Relaxed structures from a DFT study of the aqueous cleavage of the Si-O bond of Si(OH)3-OSiH3 (a cluster model of SiO2) by HF2⁻; no further explicit waters

They can include metastable forms and fragments. Learned potentials proposed many of the starting structures.

The reactants' complex (2 F, 7 H, 4 O and 2 Si atoms, charge -1, singlet), relaxed in B3LYP-D4 in a continuum of water:
15
pbc="F F F"
O -1.075 -0.664 -0.415
Si 0.037 0.525 -0.288
O 0.258 1.032 1.243
O -0.379 1.848 -1.17
O 1.443 -0.068 -0.845
Si 2.448 -1.371 -0.913
F -3.186 -0.143 1.084
F -2.039 1.216 2.518
H -1.927 -0.54 0.077
H -0.554 1.166 1.797
H -0.632 1.717 -2.096
H 2.757 -1.848 0.457
H 1.805 -2.464 -1.682
H 3.694 -0.946 -1.59
H -2.649 0.539 1.823

The products' complex (2 F, 7 H, 4 O and 2 Si atoms, charge -1, singlet), relaxed in B3LYP-D4 in a continuum of water:
15
pbc="F F F"
O 2.05 -0.415 0.407
Si 0.953 0.779 0.834
O -0.107 1.394 -0.33
O 0.862 1.327 2.415
O -1.771 -0.274 -1.581
Si -1.804 -1.856 -1.115
F -0.199 -0.416 1.186
F 2.108 2.022 0.438
H 2.902 -0.06 0.117
H 0.247 2.135 -0.843
H 1.441 2.082 2.588
H -2.61 -2.559 -2.145
H -2.46 -2.052 0.203
H -0.448 -2.459 -1.074
H -1.163 0.352 -1.1

An intermediate (2 F, 7 H, 4 O and 2 Si atoms, charge -1, singlet), relaxed in B3LYP-D4 in a continuum of water:
15
pbc="F F F"
O 1.384 -0.978 -0.739
Si -0.086 -0.486 0.129
O -1.047 -1.296 -0.985
O 0.541 -1.253 1.48
O 0.238 1.129 -0.168
Si -0.533 2.533 0.199
F 2.081 -3.269 -0.87
F -1.517 -0.041 1.048
H 1.468 -0.574 -1.614
H -1.992 -1.223 -0.792
H -0.059 -1.226 2.239
H -1.903 2.581 -0.372
H 0.264 3.633 -0.402
H -0.61 2.757 1.664
H 1.772 -2.286 -0.815
